Crystal record: BaSrAl4S4Se4 (C222)

BaSrAl4S4Se4 was modelled from BaAl2S2Se2 (Cccm; itself a constructed crystal) by replacing 50% of the Ba by Sr in an ordered pattern.

How was it computed?
We optimised the atoms and lattice with plane-wave r2SCAN in VASP, keeping the symmetry. We then ran the hybrid HSE06 (VASP) on the result. For comparison we relaxed it with PBEsol (GPAW).

Computing times, on virtual CPUs of a shared AMD EPYC server
Method | k-points | One run
r2SCAN (VASP) | 5×5×2 | not given
PBEsol (GPAW) | 5×5×2 | 4.1 min on 2 CPUs
mBJ (VASP) | 5×5×2 | not given
LMBJ (VASP) | 5×5×2 | not given
HSE06 (VASP) | 3×3×1 | not given
One run is the wall time to compute the 14-atom cell from scratch, at fixed geometry with those k-points, plus any analysis of its bands, orbitals and charges, which differs between methods.

The formation energy's elemental references include the S8 molecule.

Where are the atoms?
The crystal is orthorhombic (C222). Its primitive cell in POSCAR format:
BaSrAl4S4Se4
1.0
3.0413 -5.5009 0
3.0413 5.5009 0
0 0 11.1016
Al S Se Sr Ba
4 4 4 1 1
Direct
0.7479 0.2679 0.0066
0.2521 0.7321 0.0066
0.2679 0.7479 0.4934
0.7321 0.2521 0.4934
0.1383 0.3269 0.0068
0.8617 0.6731 0.0068
0.3269 0.1383 0.4932
0.6731 0.8617 0.4932
0 0.5 0.3311
0 0.5 0.657
0.5 0 0.1689
0.5 0 0.843
0 0 0.25
0 0 0.75

What is known of its stability?
At 0 K, PBEsol finds no imaginary vibration at the zone centre.

What does the calculation predict?
Band gap (eV): r2SCAN gives 3.86, HSE06 gives 4.41, PBEsol gives 3.31
Formation energy (eV/atom): r2SCAN gives −1.610, PBEsol gives −1.374
Volume per atom (Å³): r2SCAN gives 26.53, PBEsol gives 25.61
Bulk modulus (GPa): r2SCAN gives 35, PBEsol gives 36
Harmonic-mean hole mass (m_e): r2SCAN gives 0.85, PBEsol gives 0.80

In r2SCAN the gap is nearly direct; the valence edge is mainly Se p and S p. The hybrid DD-r2SCANH in the program VASP has no result, as it needs a permittivity, and no sound one was reached.